Relaxed structures: P21/c Pd7Se2(100) on I4/mcm FeSn2(110)

1 cell of Pd7Se2(100) on 1 of FeSn2(110), with [010] along [001]; the film is strained by −1.2% and −2.0% in the plane and +2.5% along its normal. The learned potential PET-MAD placed the film on the substrate, for up to three pairs of terminations. DFT then relaxed up to 6 Å on each side of the interface, with the rest of the substrate held and the rest of the film rigid, and the same atoms of each slab alone.

The interface (12 Fe, 42 Pd, 12 Se and 24 Sn atoms), relaxed in r2SCAN+rVV10:
90
Lattice="5.2975 0 0 0 9.2697 0 0 0 43.2" pbc="T T F"
Sn 2.649 0.824 6.827
Sn 2.649 3.811 6.827
Sn 0 5.458 6.827
Sn 0 8.446 6.827
Sn 0 2.317 8.321
Sn 2.649 6.952 8.321
Fe 1.324 0 9.145
Fe 3.973 0 9.145
Fe 1.324 4.635 9.145
Fe 3.973 4.635 9.145
Sn 2.649 2.317 9.968
Sn 0 6.952 9.968
Sn 0 0.824 11.462
Sn 0 3.811 11.462
Sn 2.649 5.458 11.462
Sn 2.649 8.446 11.462
Sn 2.649 2.317 12.956
Sn 0 6.952 12.956
Fe 1.324 0 13.779
Fe 3.973 0 13.779
Fe 1.324 4.635 13.779
Fe 3.973 4.635 13.779
Sn 0.004 2.314 14.663
Sn 2.645 6.948 14.663
Sn 2.628 0.85 16.082
Sn 2.682 3.795 16.068
Sn 0.021 5.486 16.082
Sn 5.264 8.43 16.068
Sn 5.247 2.322 17.874
Sn 2.699 6.957 17.875
Fe 1.263 0.01 18.3
Fe 1.385 4.646 18.299
Fe 4.012 4.612 18.392
Fe 3.934 9.247 18.393
Sn 2.559 2.256 19.37
Sn 0.088 6.89 19.37
Pd 5.126 1.152 20.508
Pd 2.828 5.784 20.51
Pd 0.631 3.899 20.58
Pd 2.021 8.529 20.579
Pd 2.383 1.817 21.886
Se 3.846 3.87 21.93
Pd 0.27 6.455 21.886
Se 4.104 8.509 21.929
Pd 1.793 4.351 23.16
Pd 0.862 8.985 23.159
Pd 5.25 2.365 23.275
Pd 2.703 7 23.274
Pd 3.478 0.424 23.998
Pd 4.474 5.059 23.997
Se 1.388 1.262 25.026
Se 1.267 5.896 25.027
Pd 3.13 2.976 25.169
Pd 4.822 7.609 25.168
Pd 0.531 3.59 26.148
Pd 2.123 8.228 26.147
Pd 4.773 0.886 26.493
Pd 3.181 5.526 26.493
Pd 2.225 1.5 27.493
Pd 0.431 6.137 27.494
Se 3.868 3.324 27.601
Se 4.083 7.958 27.602
Pd 1.826 4.054 28.744
Pd 0.83 8.687 28.744
Pd 0.004 2.069 29.169
Pd 2.651 6.705 29.173
Pd 3.478 0.086 29.591
Pd 4.472 4.717 29.59
Se 1.436 0.811 30.736
Se 1.218 5.444 30.737
Pd 3.079 2.632 30.843
Pd 4.875 7.269 30.842
Pd 0.505 3.271 31.801
Pd 2.148 7.907 31.798
Pd 4.712 0.523 32.15
Pd 3.238 5.158 32.15
Pd 2.134 1.206 33.15
Pd 0.516 5.84 33.153
Se 3.934 2.859 33.341
Se 4.017 7.496 33.337
Pd 1.835 3.777 34.266
Pd 0.82 8.412 34.262
Pd 0.027 1.724 35.032
Pd 2.627 6.361 35.028
Pd 4.499 4.363 35.221
Pd 3.449 9.001 35.215
Pd 2.739 2.198 36.198
Pd 5.216 6.836 36.194
Se 1.361 0.176 36.443
Se 1.293 4.814 36.441

The strained slab of P21/c Pd7Se2(100) alone (42 Pd and 12 Se atoms), relaxed in r2SCAN+rVV10:
54
Lattice="5.2975 0 0 0 9.2697 0 0 0 30.24" pbc="T T F"
Se 3.447 3.057 7.051
Pd 1.98 8.68 7.702
Pd 3.278 5.321 7.925
Pd 4.68 1.022 7.971
Pd 0.226 3.705 7.987
Se 4.21 7.876 8.048
Pd 0.659 6.313 8.485
Pd 2.11 1.937 8.65
Pd 1.96 4.318 9.986
Pd 2.803 7.081 10.012
Pd 0.651 8.879 9.96
Pd 0.018 2.386 10.339
Pd 3.412 0.451 10.576
Pd 4.558 5.031 10.561
Se 1.275 5.923 11.691
Se 1.456 1.137 11.78
Pd 3.137 2.966 11.924
Pd 4.742 7.57 11.925
Pd 0.528 3.575 12.861
Pd 2.121 8.213 12.86
Pd 4.771 0.871 13.206
Pd 3.178 5.51 13.205
Pd 2.223 1.485 14.205
Pd 0.429 6.121 14.206
Se 3.866 3.309 14.314
Se 4.08 7.943 14.314
Pd 1.823 4.039 15.456
Pd 0.827 8.671 15.457
Pd 0.002 2.054 15.881
Pd 2.649 6.69 15.885
Pd 3.476 0.07 16.303
Pd 4.469 4.701 16.302
Se 1.433 0.796 17.448
Se 1.215 5.428 17.449
Pd 3.077 2.617 17.556
Pd 4.873 7.253 17.555
Pd 0.503 3.256 18.514
Pd 2.146 7.892 18.511
Pd 4.709 0.507 18.862
Pd 3.236 5.143 18.862
Pd 2.131 1.191 19.862
Pd 0.514 5.825 19.865
Se 4.015 7.481 20.05
Se 3.931 2.844 20.054
Pd 1.833 3.762 20.978
Pd 0.818 8.397 20.975
Pd 0.024 1.709 21.745
Pd 2.624 6.346 21.74
Pd 4.497 4.348 21.934
Pd 3.447 8.986 21.927
Pd 2.737 2.183 22.91
Pd 5.214 6.821 22.906
Se 1.359 0.16 23.156
Se 1.291 4.799 23.154

The interface (12 Fe, 42 Pd, 12 Se and 24 Sn atoms), relaxed in r2SCAN+rVV10:
90
Lattice="5.2975 0 0 0 9.2697 0 0 0 43.2" pbc="T T F"
Sn 2.649 0.824 7.003
Sn 2.649 3.811 7.003
Sn 0 5.458 7.003
Sn 0 8.446 7.003
Sn 0 2.317 8.497
Sn 2.649 6.952 8.497
Fe 1.324 0 9.32
Fe 3.973 0 9.32
Fe 1.324 4.635 9.32
Fe 3.973 4.635 9.32
Sn 2.649 2.317 10.144
Sn 0 6.952 10.144
Sn 0 0.824 11.638
Sn 0 3.811 11.638
Sn 2.649 5.458 11.638
Sn 2.649 8.446 11.638
Sn 2.649 2.317 13.131
Sn 0 6.952 13.131
Fe 1.324 0 13.955
Fe 3.973 0 13.955
Fe 1.324 4.635 13.955
Fe 3.973 4.635 13.955
Sn 5.296 2.318 14.762
Sn 2.65 6.953 14.763
Sn 2.654 3.786 16.242
Sn 5.291 8.421 16.242
Sn 2.657 0.835 16.264
Sn 5.287 5.47 16.264
Sn 0.007 2.352 17.758
Sn 2.639 6.987 17.759
Fe 1.322 4.625 18.474
Fe 3.96 4.626 18.524
Fe 1.323 9.26 18.474
Fe 3.982 9.261 18.524
Sn 2.736 2.312 19.592
Sn 5.206 6.947 19.591
Se 0.205 0.693 20.503
Pd 0.116 3.264 20.474
Se 2.435 5.331 20.503
Pd 2.526 7.901 20.478
Pd 3.323 0.826 21.764
Pd 4.614 5.457 21.761
Pd 2.655 3.492 22.08
Pd 5.275 8.125 22.08
Pd 0.856 1.536 22.747
Pd 1.778 6.17 22.747
Se 4.029 2.309 23.777
Se 3.902 6.943 23.777
Pd 0.469 4.053 23.866
Pd 2.164 8.687 23.866
Pd 4.734 0.048 24.839
Pd 3.196 4.683 24.841
Pd 2.108 1.909 25.235
Pd 0.525 6.546 25.235
Pd 4.863 2.533 26.203
Pd 3.069 7.17 26.204
Se 1.208 4.357 26.312
Se 1.423 8.992 26.312
Pd 3.467 0.45 27.454
Pd 4.463 5.087 27.454
Pd 2.642 3.102 27.879
Pd 5.289 7.738 27.883
Pd 0.818 1.119 28.301
Pd 1.812 5.75 28.3
Se 4.073 1.845 29.446
Se 3.855 6.477 29.447
Pd 0.419 3.665 29.554
Pd 2.216 8.302 29.552
Pd 3.168 4.273 30.556
Pd 4.761 8.91 30.555
Pd 2.113 1.569 30.901
Pd 0.521 6.208 30.9
Pd 4.651 2.251 31.843
Pd 3.274 6.88 31.847
Se 1.259 3.747 32.037
Se 1.375 8.382 32.035
Pd 3.419 0.14 33.087
Pd 4.516 4.776 33.084
Pd 0.769 0.833 33.54
Pd 1.866 5.455 33.556
Pd 2.744 2.77 33.875
Pd 5.202 7.407 33.874
Pd 0.261 3.08 35.018
Pd 2.394 7.703 35.017
Pd 4.504 0.369 35.698
Pd 3.453 5.004 35.707
Pd 1.818 0.975 35.97
Pd 0.84 5.619 35.993
Se 3.563 2.608 36.269
Se 4.388 7.247 36.273

The strained slab of P21/c Pd7Se2(100) alone (42 Pd and 12 Se atoms), relaxed in r2SCAN+rVV10:
54
Lattice="5.2975 0 0 0 9.2697 0 0 0 28.8" pbc="T T F"
Se 1.358 0.385 6.555
Se 1.275 5.014 6.552
Pd 5.19 3.01 6.828
Pd 2.743 7.651 6.828
Pd 3.458 0.849 7.77
Pd 4.474 5.483 7.767
Pd 2.616 3.506 7.975
Pd 0.018 8.141 7.974
Pd 0.86 1.456 8.729
Pd 1.774 6.091 8.724
Se 4.006 2.321 9.664
Se 3.925 6.953 9.662
Pd 0.458 3.999 9.836
Pd 2.176 8.631 9.836
Pd 4.746 0.076 10.822
Pd 3.185 4.713 10.822
Pd 2.159 1.927 11.221
Pd 0.476 6.564 11.219
Pd 4.864 2.555 12.164
Pd 3.07 7.191 12.165
Se 1.209 4.378 12.272
Se 1.424 9.013 12.273
Pd 3.468 0.471 13.415
Pd 4.464 5.108 13.415
Pd 2.643 3.123 13.84
Pd 5.29 7.76 13.844
Pd 0.819 1.14 14.262
Pd 1.813 5.771 14.261
Se 4.074 1.866 15.407
Se 3.856 6.498 15.408
Pd 0.42 3.687 15.514
Pd 2.216 8.323 15.513
Pd 3.169 4.294 16.516
Pd 4.762 8.932 16.515
Pd 2.114 1.59 16.862
Pd 0.522 6.229 16.861
Pd 4.652 2.272 17.804
Pd 3.275 6.901 17.808
Se 1.26 3.768 17.998
Se 1.376 8.404 17.996
Pd 3.419 0.161 19.047
Pd 4.516 4.798 19.045
Pd 0.77 0.854 19.501
Pd 1.867 5.477 19.517
Pd 2.745 2.792 19.836
Pd 5.203 7.429 19.835
Pd 0.262 3.102 20.979
Pd 2.395 7.724 20.977
Pd 4.505 0.39 21.659
Pd 3.454 5.025 21.668
Pd 1.819 0.996 21.931
Pd 0.841 5.64 21.954
Se 3.564 2.629 22.23
Se 4.388 7.269 22.234

The interface (12 Fe, 42 Pd, 12 Se and 24 Sn atoms), relaxed in r2SCAN+rVV10:
90
Lattice="5.2975 0 0 0 9.2697 0 0 0 43.2" pbc="T T F"
Sn 2.649 0.824 6.532
Sn 2.649 3.811 6.532
Sn 0 2.317 8.026
Sn 2.649 6.952 8.026
Fe 1.324 0 8.85
Fe 3.973 0 8.85
Fe 1.324 4.635 8.85
Fe 3.973 4.635 8.85
Sn 2.649 2.317 9.673
Sn 0 6.952 9.673
Sn 0 0.824 11.167
Sn 0 3.811 11.167
Sn 2.649 5.458 11.167
Sn 2.649 8.446 11.167
Sn 2.649 2.317 12.661
Sn 0 6.952 12.661
Fe 1.324 0 13.485
Fe 3.973 0 13.485
Fe 1.324 4.635 13.485
Fe 3.973 4.635 13.485
Sn 0 2.317 14.308
Sn 2.649 6.952 14.308
Sn 2.631 0.841 15.793
Sn 2.656 3.806 15.782
Sn 0.004 5.467 15.789
Sn 5.283 8.446 15.771
Sn 5.272 2.335 17.327
Sn 2.62 6.974 17.297
Fe 3.978 0.005 18.033
Fe 1.314 4.597 18.023
Fe 1.281 0.013 18.051
Fe 4 4.655 18.067
Sn 2.624 2.333 18.91
Sn 5.279 6.972 18.883
Se 2.409 5.365 20.089
Sn 0.225 0.713 20.507
Se 3.046 8.64 20.595
Sn 4.904 4.115 20.83
Pd 3.228 1.867 21.399
Pd 0.657 6.638 21.372
Pd 2.679 4.315 22.422
Pd 0.656 2.373 22.534
Pd 3.52 7.051 22.505
Pd 1.465 8.939 22.561
Pd 4.199 0.342 23.429
Pd 5.269 4.97 23.381
Se 2.092 5.957 24.276
Se 2.121 1.3 24.382
Pd 3.905 2.933 24.442
Pd 0.191 7.49 24.479
Pd 1.323 3.574 25.431
Pd 2.79 8.185 25.455
Pd 0.234 0.768 25.85
Pd 3.892 5.395 25.839
Pd 2.974 1.406 26.797
Pd 1.18 6.043 26.797
Se 4.617 3.23 26.905
Se 4.832 7.865 26.906
Pd 2.575 3.96 28.048
Pd 1.579 8.593 28.048
Pd 0.753 1.975 28.472
Pd 3.4 6.612 28.477
Pd 5.221 4.623 28.894
Pd 4.227 9.262 28.894
Se 2.185 0.718 30.04
Se 1.966 5.35 30.041
Pd 3.828 2.539 30.147
Pd 0.327 7.175 30.146
Pd 1.28 3.146 31.149
Pd 2.872 7.784 31.148
Pd 0.224 0.442 31.494
Pd 3.929 5.081 31.494
Pd 2.762 1.124 32.437
Pd 1.385 5.753 32.441
Se 4.668 2.62 32.63
Se 4.784 7.255 32.629
Pd 2.627 3.65 33.678
Pd 1.53 8.283 33.68
Pd 4.178 8.976 34.134
Pd 5.275 4.329 34.15
Pd 0.855 1.643 34.469
Pd 3.313 6.281 34.468
Pd 3.67 1.954 35.612
Pd 0.505 6.576 35.61
Pd 1.564 3.877 36.3
Pd 2.616 8.512 36.292
Pd 4.248 4.492 36.587
Pd 5.226 9.118 36.564
Se 1.674 1.481 36.862
Se 2.499 6.12 36.867
